Relaxed crystal structures

Cs2(NO3)F (Cm), relaxed in r2SCAN:
{"group": "Cm", "cell": {"a": 8.244, "b": 4.443, "c": 8.968, "beta": 108.59}, "sites": [["Cs", "2a", 0, 0, 0], ["Cs", "2a", 0.4546, 0, 0.3716], ["N", "2a", 0.161, 0, 0.6729], ["O", "2a", 0.0035, 0, 0.6512], ["O", "2a", 0.2146, 0, 0.5568], ["O", "2a", 0.2652, 0, 0.8103], ["F", "2a", 0.7271, 0, 0.1804]]}

Sr(OCN)2 (Fdd2), relaxed in r2SCAN:
{"group": "Fdd2", "cell": {"a": 11.803, "b": 6.107, "c": 11.424}, "sites": [["Sr", "8a", 0, 0, 0], ["C", "16b", 0.3744, 0.0066, 0.0037], ["N", "16b", 0.3779, 0.1572, 0.0686], ["O", "16b", 0.3739, -0.149, -0.0627]]}

La2O2(CN2) (Fmm2), relaxed in r2SCAN:
{"group": "Fmm2", "cell": {"a": 5.76, "b": 12.631, "c": 6.009}, "sites": [["La", "8c", 0, 0.3456, 0], ["O", "8b", 0.25, 0.25, 0.2485], ["C", "4a", 0, 0, 0.1205], ["N", "8d", 0.2131, 0, 0.1333]]}

Ba2(CN2)F2 (Fmm2), relaxed in r2SCAN:
{"group": "Fmm2", "cell": {"a": 6.01, "b": 13.589, "c": 6.535}, "sites": [["Ba", "8c", 0, 0.361, 0], ["F", "8b", 0.25, 0.25, 0.2482], ["C", "4a", 0, 0, 0.1472], ["N", "8d", 0.2044, 0, 0.161]]}

Cs2(NO3)Cl (Cm), relaxed in r2SCAN:
{"group": "Cm", "cell": {"a": 6.091, "b": 5.934, "c": 9.254, "beta": 93.55}, "sites": [["Cs", "2a", 0, 0, 0], ["Cs", "2a", 0.0537, 0, 0.4437], ["N", "2a", 0.4423, 0, 0.7478], ["Cl", "2a", 0.5319, 0, 0.2404], ["O", "2a", 0.5013, 0, 0.8811], ["O", "4b", 0.4112, 0.1832, 0.6832]]}

Rb2(NO3)Cl (R3m), relaxed in PBEsol:
{"group": "R3m", "cell": {"a": 5.24, "c": 21.115}, "sites": [["Cl", "3a", 0, 0, 0], ["Rb", "3a", 0, 0, 0.2353], ["Rb", "3a", 0, 0, 0.7316], ["N", "3a", 0, 0, 0.5033], ["O", "9b", 0.1384, -0.1384, 0.5039]]}
